Relaxed surfaces of Ca4NiO6 (R-3c)

Miller indices refer to the conventional cell with roughly a = 9.2 Å, c = 10.9 Å. A slab's termination, or an adsorbate's site, needn't be the most stable one. Unless it was free, the lattice is the bulk crystal's, which may come from another functional.

A (11-20) slab (24 Ca, 6 Ni and 36 O atoms), relaxed in r2SCAN:
66
Lattice="6.4181 0 0 -0.0475 9.0596 0 0 0 27.4903" pbc="T T F"
Ca 0.94 0.617 7.741
Ca 2.246 3.913 7.741
O 0.437 5.539 7.679
O 2.701 8.051 7.679
Ca 4.778 6.795 8.147
O 2.811 1.674 8.282
O 0.375 2.855 8.282
O 4.425 4.531 8.602
O 5.131 9.058 8.602
Ca 4.802 2.265 9.037
Ni 3.279 0.003 9.17
Ni 6.325 4.526 9.17
Ca 1.569 6.795 9.164
O 1.712 4.585 9.817
O 1.426 9.004 9.817
O 5.994 6.13 10.142
O 3.562 7.459 10.142
Ca 1.593 2.265 10.457
O 3.748 1.041 10.719
O 5.855 3.489 10.719
Ca 3.956 5.076 10.896
Ca 5.6 8.514 10.896
Ca 0.73 5.115 12.053
Ca 2.408 8.475 12.053
O 0.464 1.044 12.217
O 2.721 3.485 12.217
Ca 4.802 2.265 12.518
O 2.818 6.124 12.753
O 0.32 7.466 12.753
O 5.006 4.588 13.171
O 4.55 9.002 13.171
Ni 0 0 13.745
Ni 3.185 4.53 13.745
Ca 4.778 6.795 13.709
Ca 1.593 2.265 13.781
O 1.82 0.058 14.319
O 1.365 4.472 14.319
O 6.051 1.594 14.738
O 3.553 2.936 14.738
Ca 1.569 6.795 14.972
O 3.649 5.574 15.273
O 5.907 8.015 15.273
Ca 3.963 0.585 15.437
Ca 5.641 3.945 15.437
Ca 0.77 0.546 16.594
Ca 2.415 3.984 16.594
O 0.516 5.571 16.771
O 2.622 8.019 16.771
Ca 4.778 6.795 17.034
O 2.809 1.6 17.349
O 0.377 2.93 17.349
O 4.945 0.056 17.673
O 4.658 4.474 17.673
Ca 4.802 2.265 18.326
Ni 0.046 4.533 18.321
Ni 3.092 9.056 18.321
Ca 1.569 6.795 18.453
O 1.239 0.002 18.888
O 1.946 4.528 18.888
O 5.996 6.204 19.208
O 3.56 7.385 19.208
Ca 1.593 2.265 19.343
Ca 4.125 5.147 19.749
Ca 5.431 8.443 19.749
O 3.67 1.009 19.811
O 5.934 3.521 19.811

A (05-54) slab (64 Ca, 16 Ni and 96 O atoms), relaxed in r2SCAN:
176
Lattice="9.0933 0 0 0 21.2362 0 0 0 26.0414" pbc="T T F"
O 3.727 2.131 7.499
O 5.366 12.749 7.499
O 7.241 4.865 7.819
O 1.852 15.483 7.819
Ca 0.021 6.075 7.949
Ca 9.072 16.693 7.949
O 1.088 8.179 8.046
O 8.005 18.797 8.046
Ca 1.656 10.303 8.147
Ca 7.437 20.921 8.147
Ni 4.602 0.912 8.356
Ca 5.873 6.344 8.41
Ni 4.491 11.53 8.356
Ca 3.22 16.962 8.41
Ca 1.663 2.03 8.544
Ca 7.431 12.648 8.544
O 0.873 4.093 8.631
O 8.221 14.711 8.631
O 3.98 9.821 8.741
O 5.113 20.439 8.741
O 8.523 10.468 8.834
O 0.57 21.086 8.834
O 6.174 1.587 8.896
O 7.593 7.733 8.877
O 2.919 12.205 8.896
O 1.501 18.351 8.877
Ca 4.603 3.506 9.217
Ca 4.49 14.124 9.217
O 3.7 5.564 9.278
O 5.394 16.182 9.278
Ca 7.899 3.539 9.5
Ca 2.838 7.698 9.528
Ca 1.195 14.157 9.5
Ca 6.255 18.316 9.528
Ni 0.001 8.59 9.551
Ni 9.092 19.208 9.551
O 3.609 1.254 9.798
Ca 6.281 9.47 9.802
O 5.485 11.873 9.798
Ca 2.812 20.088 9.802
O 6.076 4.938 10.289
O 0.557 6.96 10.273
O 1.55 9.487 10.34
O 3.017 15.556 10.289
O 8.536 17.578 10.273
O 7.544 20.105 10.34
O 5.168 7.486 10.35
O 3.925 18.104 10.35
Ca 1.689 4.774 10.652
Ca 7.405 15.392 10.652
O 1.045 2.421 10.78
O 8.049 13.039 10.78
Ca 0.022 0.409 10.96
Ca 5.757 0.436 11.02
Ni 4.551 5.767 10.965
Ca 9.071 11.027 10.96
Ca 3.337 11.055 11.02
Ni 4.542 16.385 10.965
Ca 7.453 6.69 11.186
O 8.111 8.986 11.173
Ca 1.641 17.308 11.186
O 0.982 19.604 11.173
O 3.96 4.046 11.497
O 5.133 14.664 11.497
O 7.569 1.979 11.562
O 8.537 4.476 11.599
O 1.525 12.597 11.562
O 0.556 15.094 11.599
O 2.974 6.601 11.703
O 6.119 17.219 11.703
Ca 2.905 1.924 12.13
O 5.51 10.212 12.099
Ca 6.189 12.542 12.13
O 3.584 20.83 12.099
Ni 0.019 2.804 12.332
Ni 9.075 13.422 12.332
Ca 1.165 8.143 12.371
Ca 4.532 8.144 12.398
Ca 4.562 18.763 12.398
Ca 7.929 18.761 12.371
Ca 6.227 3.757 12.477
Ca 2.866 14.375 12.477
O 5.464 6.05 12.627
O 3.629 16.669 12.627
O 2.981 9.73 12.937
O 6.113 20.348 12.937
O 5.121 1.628 12.968
O 3.973 12.247 12.968
O 0.574 1.13 13.073
O 1.566 3.647 13.104
O 8.519 11.748 13.073
O 7.527 14.265 13.104
O 8.176 7.326 13.414
O 0.917 17.944 13.414
Ca 0.015 5.232 13.643
Ca 7.413 9.62 13.564
Ca 9.078 15.85 13.643
Ca 1.681 20.238 13.564
Ca 3.382 5.234 13.67
Ni 4.528 10.573 13.71
Ca 5.712 15.852 13.67
Ni 4.565 21.191 13.71
Ca 7.451 0.834 13.912
O 8.13 3.165 13.942
Ca 1.642 11.453 13.912
O 0.963 13.783 13.942
O 1.573 6.775 14.338
O 7.521 17.394 14.338
O 5.103 8.901 14.443
O 3.991 19.519 14.443
O 3.022 0.78 14.479
O 0.587 9.33 14.544
O 6.071 11.398 14.479
O 8.507 19.949 14.544
O 5.529 4.391 14.868
Ca 6.187 6.686 14.855
O 3.565 15.009 14.868
Ca 2.906 17.304 14.855
Ca 1.21 2.322 15.022
Ca 7.883 12.94 15.022
Ca 4.569 2.349 15.081
Ni 9.089 7.61 15.076
Ca 4.525 12.967 15.081
Ni 0.005 18.228 15.076
O 5.591 0.338 15.262
O 3.502 10.956 15.262
Ca 2.858 8.603 15.39
Ca 6.235 19.221 15.39
O 2.997 3.89 15.702
O 8.472 5.891 15.691
O 6.096 14.508 15.702
O 0.621 16.509 15.691
O 3.99 6.417 15.768
O 7.564 8.438 15.753
O 5.104 17.035 15.768
O 1.529 19.057 15.753
O 8.155 1.504 16.244
Ca 7.359 3.907 16.239
O 0.938 12.122 16.244
Ca 1.735 14.525 16.239
Ni 4.545 4.787 16.491
Ca 1.709 5.678 16.513
Ca 5.741 9.838 16.542
Ni 4.548 15.405 16.491
Ca 7.385 16.297 16.513
Ca 3.352 20.456 16.542
O 0.847 7.813 16.764
Ca 9.037 9.871 16.824
O 8.246 18.431 16.764
Ca 0.056 20.489 16.824
O 1.627 1.172 17.145
O 7.466 11.79 17.145
O 5.117 2.909 17.207
O 6.047 5.643 17.164
O 3.977 13.527 17.207
O 3.046 16.261 17.164
O 0.566 3.555 17.3
O 8.527 14.174 17.3
O 3.674 9.284 17.41
O 5.419 19.902 17.41
Ca 6.209 0.729 17.497
Ca 2.884 11.347 17.497
Ca 7.767 7.033 17.631
Ca 1.326 17.651 17.631
Ni 0.056 1.846 17.685
Ni 9.038 12.465 17.685
Ca 2.89 3.074 17.895
Ca 6.203 13.692 17.895
O 3.458 5.198 17.995
O 5.635 15.816 17.995
Ca 4.525 7.302 18.093
Ca 4.568 17.92 18.093
O 6.399 8.512 18.222
O 2.694 19.13 18.222
O 8.274 0.628 18.543
O 0.819 11.246 18.543

A (01-12) slab (24 Ca, 6 Ni and 36 O atoms), relaxed in r2SCAN with the first 26 atoms held:
66
Lattice="6.4181 0 0 0 9.0933 0 0 0 29.1776" pbc="T T F"
O 0.395 1.544 12.04
O 3.604 3.003 12.04
O 2.796 5.52 12.608
O 6.005 8.12 12.608
Ca 1.545 0 13.27
Ca 4.754 1.17 13.27
Ca 1.545 3.377 13.27
Ca 4.754 4.547 13.27
O 0.294 5.52 13.932
O 3.503 8.12 13.932
O 2.695 1.544 14.5
O 5.904 3.003 14.5
Ca 2.362 6.235 14.952
Ca 5.571 7.405 14.952
Ni 3.138 0 15.535
Ni 6.347 4.547 15.535
O 4.524 5.117 15.471
O 1.315 8.523 15.471
O 4.96 0.57 15.6
O 1.751 3.976 15.6
Ca 0.705 1.688 16.118
Ca 3.914 2.858 16.118
O 0.371 6.091 16.57
O 3.58 7.549 16.57
O 2.772 0.974 17.138
O 5.982 3.573 17.138
O 0.377 5.835 7.955
O 3.586 7.805 7.955
Ca 4.902 0.186 8.602
Ca 1.693 4.361 8.602
Ca 4.756 6.026 8.716
Ca 1.547 7.614 8.716
O 0.432 1.082 9.387
O 3.641 3.465 9.387
O 2.695 5.966 9.949
O 5.904 7.675 9.949
Ca 2.375 1.683 10.551
Ca 5.584 2.864 10.551
O 4.569 0.634 10.856
O 1.36 3.913 10.856
Ni 6.386 0.033 10.982
Ni 3.177 4.514 10.982
O 4.978 5.141 11.066
O 1.769 8.499 11.066
Ca 0.714 6.206 11.502
Ca 3.923 7.434 11.502
Ca 4.741 0.049 17.792
Ca 1.532 4.498 17.792
Ca 4.737 5.713 17.804
Ca 1.528 7.927 17.804
O 0.28 1.034 18.53
O 3.489 3.513 18.53
O 2.684 6.106 18.931
O 5.893 7.534 18.931
Ca 2.356 1.617 19.454
Ca 5.565 2.93 19.454
O 4.492 0.679 19.958
O 1.283 3.868 19.958
Ni 3.03 4.703 20.035
Ni 6.239 8.938 20.035
O 4.83 5.082 20.145
O 1.621 8.558 20.145
Ca 0.479 6.116 20.772
Ca 3.688 7.524 20.772
O 2.602 5.652 21.465
O 5.811 7.988 21.465

A (12-32) slab (32 Ca, 8 Ni and 48 O atoms), relaxed in r2SCAN:
88
Lattice="9.0597 0 0 -0.0337 11.1301 0 0 0 25.5071" pbc="T T F"
Ca 6.759 3.024 7.323
O 8.841 2.329 7.712
O 7.821 4.915 7.725
O 4.85 2.079 7.9
O 1.481 4.391 7.979
Ca 0.359 6.425 7.984
Ca 2.027 2.033 8.067
O 0.855 10.871 8.393
Ca 5.285 0.045 8.575
O 7.369 10.217 8.624
Ni 8.955 3.803 8.827
Ni 8.938 9.352 8.889
O 1.553 8.201 8.985
O 7.988 7.768 9.27
Ca 3.804 7.463 9.43
Ca 8.412 1.003 9.643
O 4.484 5.17 9.628
Ca 6.804 5.64 9.645
O 7.352 3.193 9.659
O 0.997 2.753 10.021
Ca 2.219 10.215 9.975
O 3.466 1.013 10.139
Ca 2.272 4.654 10.057
O 0.052 5.291 10.088
O 4.397 9.59 10.08
Ca 5.094 2.8 10.247
O 6.089 0.586 10.57
O 0.006 9.774 10.637
Ca 6.689 9.181 10.71
O 5.474 7.154 11.037
Ca 0.536 7.376 11.143
O 2.852 6.583 11.24
Ni 4.439 11.108 11.381
Ni 4.484 5.592 11.493
O 6.087 4.609 11.743
Ca 8.444 3.718 11.793
O 3.464 4.043 11.927
Ca 2.233 1.894 12.014
O 8.977 1.275 12.175
O 2.838 10.486 12.192
O 4.531 1.441 12.556
Ca 3.85 8.329 12.563
O 5.46 10.08 12.638
Ca 6.764 0.87 12.661
Ca 6.725 6.518 12.846
O 7.995 8.438 12.869
Ca 0.545 10.189 12.944
O 8.958 5.946 12.951
O 4.512 6.113 13.332
O 1.557 8.032 13.315
Ca 2.196 5.494 13.493
O 0.964 3.345 13.58
Ca 5.045 3.67 13.714
O 7.402 2.779 13.764
Ni 9.004 1.796 14.014
Ni 9.016 7.41 14.126
O 1.577 0.805 14.267
Ca 3.892 0.012 14.364
O 8.015 0.233 14.47
Ca 6.765 9.337 14.797
O 7.399 6.802 14.937
O 4.389 8.744 14.87
Ca 8.395 4.588 15.26
O 4.377 2.097 15.419
Ca 2.157 2.733 15.45
O 0.963 6.375 15.368
O -0.002 8.928 15.427
O 3.431 4.634 15.486
Ca 2.176 8.303 15.532
O 6.137 4.195 15.848
Ca 6.685 1.748 15.862
O 9.004 2.218 15.879
Ca 5.076 6.384 15.864
Ca 0.591 11.055 16.077
O 5.467 10.75 16.237
O 2.842 10.317 16.522
Ni 4.517 9.166 16.618
Ni 4.534 3.585 16.68
Ca 8.204 7.342 16.932
O 6.086 8.301 16.883
O 3.54 7.647 17.114
Ca 2.402 5.355 17.44
Ca 4.07 0.963 17.523
O 2.947 2.997 17.528
O 8.639 5.309 17.607
O 5.667 2.473 17.782
O 4.647 5.059 17.795
Ca 6.73 4.364 18.184
